Relaxed crystal structures

Mn2Pd3 (I4/mmm), relaxed in revTPSS:
{"group": "I4/mmm", "cell": {"a": 2.784, "c": 18.305}, "sites": [["Mn", "4e", 0, 0, 0.3999], ["Pd", "2a", 0, 0, 0], ["Pd", "4e", 0, 0, 0.1957]]}

Mn2Pd4GaSb (R-3m), relaxed in r2SCAN:
{"group": "R-3m", "cell": {"a": 4.445, "c": 21.975}, "sites": [["Mn", "6c", 0, 0, 0.2513], ["Pd", "6c", 0, 0, 0.1178], ["Pd", "6c", 0, 0, 0.371], ["Ga", "3a", 0, 0, 0], ["Sb", "3b", 0, 0, 0.5]]}

Mn2Pd4GaSb (P4/mmm), relaxed in r2SCAN:
{"group": "P4/mmm", "cell": {"a": 4.255, "c": 6.901}, "sites": [["Ga", "1a", 0, 0, 0], ["Sb", "1d", 0.5, 0.5, 0.5], ["Mn", "1c", 0.5, 0.5, 0], ["Mn", "1b", 0, 0, 0.5], ["Pd", "4i", 0, 0.5, 0.2281]]}

Pd2MnSn (Fm-3m), relaxed in r2SCAN:
{"group": "Fm-3m", "cell": {"a": 6.39}, "sites": [["Mn", "4a", 0, 0, 0], ["Sn", "4b", 0.5, 0.5, 0.5], ["Pd", "8c", 0.25, 0.25, 0.25]]}

Fe2PdAl2B2 (Cmmm), relaxed in r2SCAN:
{"group": "Cmmm", "cell": {"a": 2.918, "b": 17.422, "c": 2.905}, "sites": [["Fe", "4i", 0, 0.186, 0], ["Pd", "2a", 0, 0, 0], ["Al", "4j", 0, 0.4073, 0.5], ["B", "4j", 0, 0.2776, 0.5]]}

Fe2Pd5 (C2/c), relaxed in r2SCAN:
{"group": "C2/c", "cell": {"a": 12.267, "b": 4.648, "c": 7.09, "beta": 94.59}, "sites": [["Fe", "8f", 0.0794, 0.1874, 0.1049], ["Pd", "4e", 0, 0.7112, 0.25], ["Pd", "8f", 0.1295, 0.3166, 0.4569], ["Pd", "8f", 0.2152, 0.1709, 0.8218]]}

Fe2Pd5 (I4/mmm), relaxed in r2SCAN:
{"group": "I4/mmm", "cell": {"a": 2.738, "c": 26.626}, "sites": [["Pd", "2a", 0, 0, 0], ["Fe", "4e", 0, 0, 0.1437], ["Pd", "4e", 0, 0, 0.2889], ["Pd", "4e", 0, 0, 0.4232]]}
